Relaxed structures: Ba2SrIn3Sn3H3

In Ba2SrIn3Sn3H3, every Sn atom was replaced by Si or Ge. Each began in the structure of Ba2SrIn3Sn3H3, and the atoms and the lattice relaxed within its symmetry.

Ba2SrIn3Sn3H3 (R3), relaxed in MS1 (VASP):
{"group": "R3", "cell": {"a": 8.19, "c": 16.258}, "sites": [["Ba", "3a", 0, 0, 0.3327], ["Ba", "3a", 0, 0, 0.6686], ["H", "9b", 0.0134, 0.3432, 0.6413], ["In", "9b", 0.0068, 0.3356, 0.5223], ["Sn", "9b", 0.0019, 0.674, 0.143], ["Sr", "3a", 0, 0, 0.9994]]}

Ba2SrIn3Si3H3 (R3), relaxed in PBEsol (GPAW):
{"group": "R3", "cell": {"a": 7.685, "c": 15.342}, "sites": [["Ba", "3a", 0, 0, 0.3354], ["Ba", "3a", 0, 0, 0.6697], ["H", "9b", 0.0129, 0.3445, 0.6426], ["In", "9b", 0.0064, 0.3383, 0.5148], ["Si", "9b", 0.0023, 0.6631, 0.8124], ["Sr", "3a", 0, 0, 0.0062]]}

Ba2SrIn3Si3H3 (R3), relaxed in r2SCAN (VASP):
{"group": "R3", "cell": {"a": 7.726, "c": 15.855}, "sites": [["Ba", "3a", 0, 0, 0.3366], ["Ba", "3a", 0, 0, 0.6709], ["H", "9b", 0.0139, 0.3452, 0.6392], ["In", "9b", 0.0063, 0.3383, 0.5158], ["Si", "9b", 0.0023, 0.6632, 0.8134], ["Sr", "3a", 0, 0, 0.0078]]}

Ba2SrIn3Si3H3 (R3), relaxed in MS1 (VASP):
{"group": "R3", "cell": {"a": 7.748, "c": 15.975}, "sites": [["Ba", "3a", 0, 0, 0.3369], ["Ba", "3a", 0, 0, 0.672], ["H", "9b", 0.0138, 0.3446, 0.6388], ["In", "9b", 0.0059, 0.337, 0.5159], ["Si", "9b", 0.0028, 0.6636, 0.8131], ["Sr", "3a", 0, 0, 0.0081]]}

Ba2SrIn3Ge3H3 (R3), relaxed in PBEsol (GPAW):
{"group": "R3", "cell": {"a": 7.768, "c": 15.38}, "sites": [["Ba", "3a", 0, 0, 0.3357], ["Ba", "3a", 0, 0, 0.6706], ["Ge", "9b", 0.0029, 0.6627, 0.8083], ["H", "9b", 0.0134, 0.3447, 0.6437], ["In", "9b", 0.0074, 0.3387, 0.5172], ["Sr", "3a", 0, 0, 0.0067]]}

Ba2SrIn3Ge3H3 (R3), relaxed in r2SCAN (VASP):
{"group": "R3", "cell": {"a": 7.806, "c": 15.875}, "sites": [["Ba", "3a", 0, 0, 0.3371], ["Ba", "3a", 0, 0, 0.6719], ["Ge", "9b", 0.0027, 0.6627, 0.8097], ["H", "9b", 0.0143, 0.3454, 0.6401], ["In", "9b", 0.0072, 0.3388, 0.5178], ["Sr", "3a", 0, 0, 0.0089]]}

Ba2SrIn3Ge3H3 (R3), relaxed in MS1 (VASP):
{"group": "R3", "cell": {"a": 7.827, "c": 15.938}, "sites": [["Ba", "3a", 0, 0, 0.3381], ["Ba", "3a", 0, 0, 0.672], ["Ge", "9b", 0.0008, 0.6627, 0.8099], ["H", "9b", 0.0136, 0.345, 0.64], ["In", "9b", 0.0008, 0.329, 0.851], ["Sr", "3a", 0, 0, 0.0079]]}

Ba2SrIn3Ge3H3 (R3), held on the lattice of Ba2SrIn3Sn3H3, relaxed in HSE06 (VASP):
{"group": "R3", "cell": {"a": 8.199, "c": 16.145}, "sites": [["Ba", "3a", 0, 0, 0.3396], ["Ba", "3a", 0, 0, 0.6736], ["Ge", "9b", 0.0025, 0.6637, 0.8086], ["H", "9b", 0.0126, 0.3433, 0.6387], ["In", "9b", 0.0057, 0.3381, 0.5182], ["Sr", "3a", 0, 0, 0.0108]]}

Ba2SrIn3Ge3H3 (R3), held on the lattice of Ba2SrIn3Sn3H3, relaxed in PBEsol (GPAW):
{"group": "R3", "cell": {"a": 8.14, "c": 15.615}, "sites": [["Ba", "3a", 0, 0, 0.3378], ["Ba", "3a", 0, 0, 0.672], ["Ge", "9b", 0.0027, 0.6636, 0.808], ["H", "9b", 0.0126, 0.3436, 0.642], ["In", "9b", 0.006, 0.3381, 0.5174], ["Sr", "3a", 0, 0, 0.0085]]}

Ba2SrIn3Ge3H3 (R3), held on the lattice of Ba2SrIn3Sn3H3, relaxed in r2SCAN (VASP):
{"group": "R3", "cell": {"a": 8.204, "c": 16.165}, "sites": [["Ba", "3a", 0, 0, 0.3394], ["Ba", "3a", 0, 0, 0.6736], ["Ge", "9b", 0.0026, 0.6634, 0.809], ["H", "9b", 0.0137, 0.3445, 0.6382], ["In", "9b", 0.0063, 0.3386, 0.518], ["Sr", "3a", 0, 0, 0.0117]]}

Ba2SrIn3Ge3H3 (R3), held on the lattice of Ba2SrIn3Sn3H3, relaxed in MS1 (VASP):
{"group": "R3", "cell": {"a": 8.19, "c": 16.254}, "sites": [["Ba", "3a", 0, 0, 0.3398], ["Ba", "3a", 0, 0, 0.6751], ["Ge", "9b", 0.0038, 0.6611, 0.8085], ["H", "9b", 0.0153, 0.3454, 0.6383], ["In", "9b", 0.0081, 0.34, 0.518], ["Sr", "3a", 0, 0, 0.0113]]}
